Relaxed structures from a DFT study of In on Hf's site at the I2 stacking fault on (0001) in Hf (P63/mmc)

They can include metastable forms and reference structures, such as a clean host or a free molecule. Learned potentials proposed many of the starting structures, and made any amorphous part.

A guest at one site (Hf119In), relaxed in r2SCAN:
120
Lattice="9.5955 -5.54 0 0 11.08 0 -1.5993 -0.9233 25.3368" pbc="T T T"
Hf 6.398 -3.693 2.468
Hf 1.597 -0.922 2.472
Hf 4.799 -0.92 2.476
Hf 7.994 -0.924 2.475
Hf 0 1.844 2.472
Hf 3.199 1.847 2.468
Hf 6.4 1.845 2.474
Hf 1.602 4.616 2.476
Hf 4.798 4.62 2.474
Hf 7.999 4.618 2.472
Hf 0.001 7.387 2.468
Hf 3.197 7.385 2.475
Hf 4.79 -2.767 4.988
Hf 7.995 -2.769 4.995
Hf -0.001 -0.001 5.037
Hf 3.199 0 4.996
Hf 6.397 -0.001 5.002
Hf 1.6 2.77 4.996
Hf 4.805 2.774 4.988
Hf 7.995 2.769 4.995
Hf -0.001 5.531 4.988
Hf 3.198 5.54 5.002
Hf 6.395 5.54 4.995
Hf 1.599 8.308 4.995
Hf 6.363 -3.673 7.499
Hf 1.584 -0.915 7.512
Hf 4.786 -0.919 7.532
Hf 7.999 -0.936 7.532
Hf 0 1.83 7.512
Hf 3.234 1.867 7.498
Hf 6.407 1.856 7.531
Hf 1.597 4.604 7.532
Hf 4.811 4.621 7.531
Hf 8.011 4.625 7.512
Hf 0 7.348 7.499
Hf 3.189 7.395 7.532
Hf 4.796 -2.77 10.079
Hf 7.982 -2.763 10.066
In 0 0 10.108
Hf 3.208 0.007 10.067
Hf 6.396 -0.001 10.071
Hf 1.61 2.775 10.067
Hf 4.797 2.77 10.079
Hf 7.997 2.757 10.065
Hf -0.001 5.539 10.079
Hf 3.198 5.539 10.071
Hf 6.386 5.547 10.065
Hf 1.598 8.294 10.066
Hf 6.418 -1.855 12.632
Hf 4.78 0.911 12.632
Hf 7.995 0.946 12.632
Hf 3.179 3.684 12.632
Hf 1.603 6.486 12.632
Hf 4.817 6.451 12.632
Hf 7.985 -4.609 12.662
Hf 3.237 -1.867 12.671
Hf 1.614 0.932 12.661
Hf 0.002 3.737 12.671
Hf 6.361 3.673 12.671
Hf 0.001 9.219 12.662
Hf 6.405 -3.699 15.171
Hf 1.596 -0.922 15.167
Hf 4.804 -0.925 15.189
Hf 7.994 -0.918 15.189
Hf 0 1.843 15.167
Hf 3.189 1.841 15.171
Hf 6.392 1.841 15.188
Hf 1.601 4.623 15.189
Hf 4.79 4.615 15.188
Hf 7.998 4.618 15.167
Hf -0.001 7.396 15.171
Hf 3.202 7.382 15.189
Hf 7.999 -4.617 17.72
Hf 3.198 -1.844 17.723
Hf 6.397 -1.847 17.717
Hf 1.599 0.923 17.719
Hf 4.799 0.925 17.718
Hf 7.998 0.924 17.717
Hf 0.002 3.691 17.723
Hf 3.2 3.694 17.718
Hf 6.4 3.695 17.724
Hf 1.599 6.463 17.717
Hf 4.799 6.464 17.717
Hf 0.001 9.236 17.72
Hf 6.396 -3.694 20.234
Hf 1.598 -0.923 20.237
Hf 4.797 -0.924 20.236
Hf 7.995 -0.925 20.235
Hf 0 1.846 20.237
Hf 3.197 1.846 20.233
Hf 6.396 1.846 20.235
Hf 1.599 4.616 20.236
Hf 4.797 4.616 20.235
Hf 7.995 4.616 20.236
Hf -0.001 7.386 20.234
Hf 3.197 7.387 20.235
Hf 7.996 -4.616 22.764
Hf 3.2 -1.847 22.766
Hf 6.398 -1.846 22.764
Hf 1.601 0.924 22.763
Hf 4.799 0.923 22.764
Hf 7.997 0.923 22.762
Hf 0.001 3.695 22.766
Hf 3.199 3.694 22.764
Hf 6.397 3.693 22.766
Hf 1.6 6.464 22.764
Hf 4.798 6.464 22.762
Hf 0 9.233 22.764
Hf 6.396 -3.694 25.284
Hf 1.599 -0.924 25.285
Hf 4.798 -0.924 25.286
Hf 7.995 -0.925 25.283
Hf 0 1.846 25.285
Hf 3.199 1.847 25.283
Hf 6.397 1.846 25.284
Hf 1.599 4.617 25.286
Hf 4.797 4.616 25.284
Hf 7.996 4.616 25.286
Hf -0.001 7.386 25.284
Hf 3.197 7.386 25.283

A guest at one site (Hf119In), relaxed in r2SCAN:
120
Lattice="9.5955 -5.54 0 0 11.08 0 -1.5993 -0.9233 25.3368" pbc="T T T"
Hf 6.399 -3.692 2.477
Hf 1.603 -0.919 2.474
Hf 4.796 -0.919 2.473
Hf 8.006 -0.927 2.473
Hf 0.006 1.848 2.474
Hf 3.199 1.847 2.52
Hf 6.395 1.848 2.473
Hf 1.602 4.613 2.473
Hf 4.798 4.614 2.473
Hf 7.99 4.613 2.473
Hf 0.002 7.388 2.477
Hf 3.2 7.397 2.473
Hf 4.803 -2.753 4.988
Hf 8.008 -2.784 4.989
Hf -0.034 -0.02 4.974
Hf 3.197 0.006 4.991
Hf 6.429 -0.019 4.974
Hf 1.604 2.766 4.991
Hf 4.791 2.766 4.991
Hf 7.983 2.756 4.988
Hf 0.017 5.536 4.988
Hf 6.378 5.536 4.988
Hf 3.198 5.577 4.974
Hf 1.593 8.328 4.989
Hf 6.398 -3.693 7.529
Hf 1.565 -0.906 7.523
Hf 4.833 -0.907 7.523
Hf 8.038 -0.946 7.533
Hf -0.002 1.808 7.523
Hf 6.4 1.808 7.523
Hf 1.631 4.639 7.523
Hf 4.766 4.639 7.523
Hf 7.957 4.594 7.532
Hf 0.001 7.387 7.529
Hf 3.199 7.434 7.533
In 3.198 1.847 7.56
Hf 8.008 -2.79 10.083
Hf 4.807 -2.749 10.083
Hf -0.045 -0.026 10.09
Hf 3.198 -0.014 10.083
Hf 6.44 -0.026 10.09
Hf 7.981 2.75 10.082
Hf 1.587 2.776 10.083
Hf 4.809 2.777 10.083
Hf 0.023 5.538 10.083
Hf 6.372 5.537 10.082
Hf 3.198 5.59 10.09
Hf 1.588 8.33 10.083
Hf 7.992 -4.616 12.649
Hf 3.199 -1.834 12.622
Hf 6.399 -1.849 12.649
Hf 1.601 0.924 12.619
Hf 4.795 0.925 12.619
Hf 8 0.924 12.649
Hf 0.011 3.687 12.622
Hf 3.199 3.691 12.619
Hf 6.387 3.688 12.621
Hf 1.598 6.466 12.649
Hf 4.8 6.466 12.649
Hf -0.001 9.229 12.649
Hf 6.396 -3.694 15.195
Hf 1.599 -0.923 15.182
Hf 4.795 -0.923 15.182
Hf 7.999 -0.926 15.189
Hf 0 1.847 15.182
Hf 3.197 1.846 15.169
Hf 6.394 1.847 15.182
Hf 1.598 4.615 15.182
Hf 4.797 4.614 15.182
Hf 7.991 4.614 15.188
Hf -0.001 7.386 15.195
Hf 3.197 7.391 15.189
Hf 7.999 -4.617 17.719
Hf 3.199 -1.846 17.716
Hf 6.398 -1.845 17.719
Hf 1.601 0.924 17.713
Hf 4.798 0.925 17.714
Hf 7.995 0.923 17.719
Hf 0.001 3.694 17.716
Hf 3.2 3.693 17.714
Hf 6.398 3.694 17.716
Hf 1.601 6.463 17.719
Hf 4.797 6.463 17.719
Hf 0.001 9.236 17.719
Hf 6.396 -3.694 20.238
Hf 1.599 -0.923 20.235
Hf 4.797 -0.923 20.234
Hf 7.996 -0.924 20.238
Hf 0 1.846 20.235
Hf 3.198 1.846 20.233
Hf 6.395 1.846 20.235
Hf 1.599 4.615 20.234
Hf 4.796 4.616 20.235
Hf 7.995 4.616 20.237
Hf -0.001 7.386 20.238
Hf 3.198 7.387 20.238
Hf 7.998 -4.615 22.765
Hf 3.198 -1.845 22.764
Hf 6.398 -1.846 22.763
Hf 1.6 0.924 22.764
Hf 4.798 0.925 22.764
Hf 7.997 0.924 22.765
Hf 0.001 3.693 22.764
Hf 3.2 3.693 22.764
Hf 6.399 3.694 22.763
Hf 1.6 6.463 22.763
Hf 4.799 6.463 22.765
Hf 0.002 9.235 22.765
Hf 6.397 -3.694 25.282
Hf 1.599 -0.919 25.283
Hf 4.798 -0.924 25.28
Hf 7.996 -0.924 25.282
Hf 0.004 1.844 25.283
Hf 3.194 1.844 25.283
Hf 6.396 1.846 25.282
Hf 1.599 4.617 25.28
Hf 4.797 4.616 25.282
Hf 7.995 4.616 25.28
Hf -0.001 7.387 25.282
Hf 3.198 7.387 25.282

A guest at one site (Hf119In), relaxed in r2SCAN:
120
Lattice="9.5955 -5.54 0 0 11.08 0 -1.5993 -0.9233 25.3368" pbc="T T T"
Hf 6.398 -3.693 2.475
Hf 1.579 -0.896 2.475
Hf 4.819 -0.896 2.475
Hf 8.023 -0.938 2.474
Hf 0.014 1.816 2.475
In 3.198 1.846 2.473
Hf 6.384 1.815 2.474
Hf 1.633 4.621 2.475
Hf 4.764 4.621 2.474
Hf 7.971 4.602 2.473
Hf 0.001 7.387 2.475
Hf 3.199 7.417 2.474
Hf 4.8 -2.75 4.997
Hf 8.011 -2.784 4.996
Hf -0.03 -0.017 5.013
Hf 3.197 0.003 5.006
Hf 6.424 -0.017 5.014
Hf 1.601 2.768 5.006
Hf 4.794 2.768 5.005
Hf 7.979 2.755 4.997
Hf 0.018 5.532 4.997
Hf 6.376 5.532 4.997
Hf 3.197 5.572 5.014
Hf 1.594 8.33 4.996
Hf 6.398 -3.693 7.525
Hf 1.602 -0.92 7.53
Hf 4.797 -0.92 7.531
Hf 8.004 -0.926 7.531
Hf 0.005 1.847 7.53
Hf 3.199 1.847 7.486
Hf 6.396 1.847 7.531
Hf 1.602 4.614 7.531
Hf 4.797 4.615 7.531
Hf 7.99 4.613 7.531
Hf 0.001 7.387 7.525
Hf 3.2 7.395 7.531
Hf 4.8 -2.774 10.075
Hf 7.992 -2.77 10.074
Hf -0.002 -0.001 10.079
Hf 3.198 0.001 10.077
Hf 6.399 -0.002 10.079
Hf 1.6 2.769 10.077
Hf 4.797 2.769 10.076
Hf 8 2.77 10.075
Hf -0.002 5.544 10.075
Hf 3.198 5.543 10.079
Hf 6.399 5.544 10.075
Hf 1.597 8.306 10.074
Hf 7.997 -4.616 12.639
Hf 3.199 -1.845 12.638
Hf 6.397 -1.846 12.639
Hf 1.6 0.924 12.639
Hf 4.798 0.924 12.639
Hf 7.996 0.924 12.64
Hf 0.002 3.693 12.638
Hf 3.199 3.693 12.639
Hf 6.398 3.694 12.638
Hf 1.6 6.463 12.639
Hf 4.798 6.463 12.64
Hf 0.001 9.234 12.639
Hf 6.396 -3.694 15.184
Hf 1.599 -0.925 15.183
Hf 4.796 -0.924 15.181
Hf 7.996 -0.924 15.183
Hf -0.001 1.847 15.183
Hf 3.198 1.847 15.183
Hf 6.396 1.846 15.183
Hf 1.598 4.616 15.181
Hf 4.797 4.616 15.183
Hf 7.996 4.617 15.183
Hf -0.001 7.386 15.184
Hf 3.198 7.386 15.183
Hf 7.997 -4.616 17.719
Hf 3.199 -1.846 17.718
Hf 6.398 -1.846 17.717
Hf 1.6 0.924 17.718
Hf 4.799 0.924 17.719
Hf 7.998 0.924 17.718
Hf 0.001 3.694 17.718
Hf 3.2 3.694 17.719
Hf 6.399 3.694 17.716
Hf 1.601 6.464 17.717
Hf 4.799 6.464 17.718
Hf 0.001 9.234 17.719
Hf 6.395 -3.693 20.235
Hf 1.598 -0.921 20.233
Hf 4.798 -0.925 20.232
Hf 7.994 -0.923 20.235
Hf 0.002 1.845 20.233
Hf 3.195 1.845 20.233
Hf 6.397 1.847 20.234
Hf 1.598 4.618 20.232
Hf 4.798 4.617 20.234
Hf 7.994 4.615 20.232
Hf -0.001 7.385 20.235
Hf 3.198 7.385 20.235
Hf 8 -4.616 22.761
Hf 6.406 -1.851 22.764
Hf 3.197 -1.843 22.76
Hf 1.599 0.923 22.804
Hf 4.796 0.924 22.76
Hf 7.998 0.924 22.768
Hf 0.002 3.691 22.76
Hf 3.198 3.692 22.76
Hf 6.39 3.689 22.764
Hf 1.6 6.473 22.764
Hf 4.799 6.464 22.768
Hf 0.003 9.236 22.761
Hf 3.204 -3.671 25.282
Hf 6.413 -3.71 25.282
Hf 1.598 -0.921 25.272
Hf 4.823 -0.939 25.264
Hf 0.001 1.844 25.272
Hf 3.195 1.845 25.271
Hf 6.379 1.829 25.282
Hf -1.577 4.61 25.282
Hf 1.598 4.646 25.264
Hf 4.773 4.61 25.282
Hf 7.968 4.6 25.264
Hf -0.007 7.409 25.282

A guest at one site (Hf119In), relaxed in r2SCAN:
120
Lattice="9.5955 -5.54 0 0 11.08 0 -1.5993 -0.9233 25.3368" pbc="T T T"
Hf 6.371 -3.677 2.494
Hf 1.598 -0.921 2.488
Hf 4.782 -0.908 2.477
Hf 7.993 -0.945 2.477
Hf 0.001 1.845 2.488
Hf 3.227 1.863 2.494
Hf 6.42 1.854 2.477
Hf 1.605 4.595 2.477
Hf 4.816 4.633 2.477
Hf 7.999 4.618 2.488
Hf 0.001 7.356 2.494
Hf 3.178 7.394 2.477
Hf 4.788 -2.766 4.994
Hf 7.996 -2.773 4.996
Hf 0 0 4.953
Hf 3.196 0 4.996
Hf 6.396 -0.001 4.99
Hf 1.598 2.768 4.996
Hf 4.805 2.774 4.994
Hf 7.996 2.77 4.996
Hf -0.001 5.53 4.994
Hf 3.197 5.539 4.99
Hf 6.397 5.54 4.996
Hf 1.597 8.311 4.996
Hf 6.397 -3.692 7.534
Hf 1.599 -0.922 7.531
Hf 4.8 -0.923 7.531
Hf 7.997 -0.921 7.531
Hf 0.001 1.845 7.531
Hf 3.201 1.848 7.533
Hf 6.397 1.846 7.532
Hf 1.601 4.619 7.531
Hf 4.797 4.617 7.532
Hf 7.998 4.618 7.531
Hf 0.001 7.385 7.534
Hf 3.201 7.386 7.531
Hf 4.798 -2.771 10.074
Hf 7.996 -2.771 10.072
Hf -0.001 -0.001 10.07
Hf 3.198 0 10.071
Hf 6.397 -0.001 10.074
Hf 1.598 2.77 10.071
Hf 4.794 2.768 10.074
Hf 7.995 2.769 10.071
Hf -0.001 5.541 10.074
Hf 3.198 5.54 10.074
Hf 6.396 5.539 10.071
Hf 1.598 8.311 10.072
Hf 7.997 -4.617 12.638
Hf 3.2 -1.847 12.639
Hf 6.397 -1.846 12.639
Hf 1.599 0.923 12.637
Hf 4.798 0.923 12.639
Hf 7.996 0.923 12.638
Hf 0 3.695 12.639
Hf 3.198 3.694 12.639
Hf 6.397 3.694 12.64
Hf 1.6 6.463 12.639
Hf 4.798 6.463 12.638
Hf 0 9.234 12.638
Hf 6.397 -3.695 15.183
Hf 1.598 -0.924 15.184
Hf 4.797 -0.924 15.184
Hf 7.995 -0.924 15.182
Hf -0.001 1.846 15.184
Hf 3.197 1.846 15.182
Hf 6.395 1.846 15.184
Hf 1.598 4.616 15.184
Hf 4.796 4.615 15.184
Hf 7.995 4.616 15.183
Hf -0.001 7.387 15.183
Hf 3.197 7.386 15.182
Hf 7.997 -4.62 17.716
Hf 3.2 -1.846 17.717
Hf 6.398 -1.846 17.716
Hf 1.601 0.925 17.714
Hf 4.798 0.923 17.716
Hf 7.997 0.922 17.713
Hf 0.001 3.695 17.717
Hf 3.198 3.694 17.716
Hf 6.401 3.696 17.716
Hf 1.601 6.463 17.716
Hf 4.797 6.464 17.713
Hf -0.002 9.236 17.716
Hf 6.398 -3.697 20.232
Hf 1.595 -0.924 20.234
Hf 4.797 -0.924 20.24
Hf 7.995 -0.933 20.236
Hf -0.002 1.843 20.234
Hf 6.398 1.849 20.233
Hf 3.205 1.851 20.236
Hf 1.598 4.616 20.24
Hf 4.8 4.616 20.233
Hf -0.003 7.389 20.232
Hf 3.19 7.39 20.236
Hf 7.996 4.617 20.277
Hf 1.627 0.939 22.745
Hf 7.997 0.893 22.745
Hf 4.772 6.479 22.745
Hf 7.997 -4.62 22.752
Hf 6.393 -1.869 22.762
Hf 3.182 -1.83 22.763
Hf 4.822 0.931 22.762
Hf 0.006 3.671 22.763
Hf 3.218 3.71 22.762
Hf 6.401 3.696 22.752
Hf 1.578 6.471 22.762
Hf -0.003 9.236 22.752
Hf 6.377 -3.722 25.283
Hf 7.996 -0.952 25.283
Hf 1.583 -0.892 25.284
Hf 4.797 -0.924 25.283
Hf 0.019 1.818 25.284
Hf 6.432 1.844 25.284
Hf 3.223 1.861 25.283
Hf 1.599 4.616 25.283
Hf 4.813 4.648 25.284
In 7.997 4.617 25.289
Hf -0.034 7.384 25.283
Hf 3.173 7.401 25.283
